Relaxed structures: Im-3m Li(100) on Pm-3m TiRe(100)

4 cells of Li(100) on 5 of TiRe(100), with [010] along [012]; the film is strained by −0.3% and −0.3% in the plane and +0.7% along its normal. The learned potential PET-MAD placed the film on the substrate, for up to three pairs of terminations. DFT then relaxed up to 6 Å on each side of the interface, with the rest of the substrate held and the rest of the film rigid, and the same atoms of each slab alone.

The interface (Li28Re20Ti20), relaxed in r2SCAN+rVV10:
68
Lattice="3.0969 6.1938 0 -6.1938 3.0969 0 0 0 35.84" pbc="T T F"
Ti -6.191 3.098 6.812
Ti -3.094 3.098 6.812
Ti 0.003 3.098 6.812
Ti -3.094 6.195 6.812
Ti 0.003 6.195 6.812
Re -1.548 1.548 8.175
Re -4.645 4.645 8.175
Re -1.548 4.645 8.175
Re 1.549 4.645 8.175
Re -1.548 7.742 8.175
Ti 0.002 0.004 9.816
Ti -3.095 3.101 9.816
Ti 0.002 3.101 9.816
Ti -3.095 6.198 9.816
Ti 0.002 6.198 9.816
Re -1.548 1.549 11.343
Re -4.645 4.646 11.343
Re -1.548 4.646 11.343
Re 1.549 4.646 11.343
Re -1.548 7.743 11.343
Ti -3.099 3.097 12.847
Ti -0.002 3.101 12.906
Ti -3.094 6.197 12.903
Ti -0.004 6.192 12.905
Ti -3.097 9.289 12.91
Re 1.55 4.648 14.437
Re -1.54 1.527 14.465
Re -4.659 4.671 14.459
Re -1.535 4.657 14.461
Re -1.564 7.743 14.469
Ti -3.102 3.112 15.723
Ti 0.069 3.101 16.026
Ti -0.034 6.12 16.039
Ti 3.026 6.201 16.041
Ti -3.067 6.267 16.033
Re -1.844 1.74 17.489
Re -4.349 4.467 17.541
Re 1.553 4.605 17.454
Re -1.846 4.213 17.643
Re -1.259 8.199 17.621
Li -0.041 6.015 19.002
Li -2.829 6.398 18.969
Li 0.129 2.945 19.063
Li 2.781 6.273 19.147
Li -2.528 2.265 20.062
Li -4.389 4.146 20.237
Li -1.409 4.789 20.732
Li 1.834 3.983 20.959
Li -1.719 7.769 22.044
Li 1.156 6.344 22.201
Li -0.313 2.703 22.387
Li -3.367 4.536 22.731
Li -2.601 2.215 24.295
Li -5.698 3.763 24.295
Li -1.052 5.311 24.295
Li -4.149 6.86 24.295
Li -0.279 2.99 25.991
Li -3.376 4.539 25.991
Li 1.269 6.087 25.991
Li -1.828 7.636 25.991
Li -2.601 2.22 27.682
Li -5.698 3.768 27.682
Li -1.052 5.317 27.682
Li -4.149 6.865 27.682
Li -0.28 2.994 29.544
Li -3.377 4.543 29.544
Li 1.269 6.091 29.544
Li -1.828 7.639 29.544

The strained slab of Im-3m Li(100) alone (Li28), relaxed in r2SCAN+rVV10:
28
Lattice="3.0969 6.1938 0 -6.1938 3.0969 0 0 0 24" pbc="T T F"
Li -0.251 3.022 6.319
Li -3.349 4.57 6.311
Li 1.297 6.118 6.325
Li -1.8 7.666 6.316
Li -2.576 2.251 8.236
Li -5.665 3.795 8.236
Li -1.03 5.342 8.236
Li -4.119 6.887 8.236
Li -0.25 3.019 10.066
Li -3.347 4.568 10.073
Li 1.298 6.116 10.062
Li -1.798 7.664 10.068
Li -2.572 2.244 11.987
Li -5.669 3.792 11.987
Li -1.023 5.34 11.987
Li -4.12 6.889 11.987
Li -0.25 3.019 13.683
Li -3.347 4.568 13.683
Li 1.298 6.116 13.683
Li -1.799 7.665 13.683
Li -2.572 2.249 15.374
Li -5.669 3.797 15.374
Li -1.023 5.346 15.374
Li -4.12 6.894 15.374
Li -0.251 3.023 17.236
Li -3.347 4.572 17.236
Li 1.298 6.12 17.236
Li -1.799 7.668 17.236
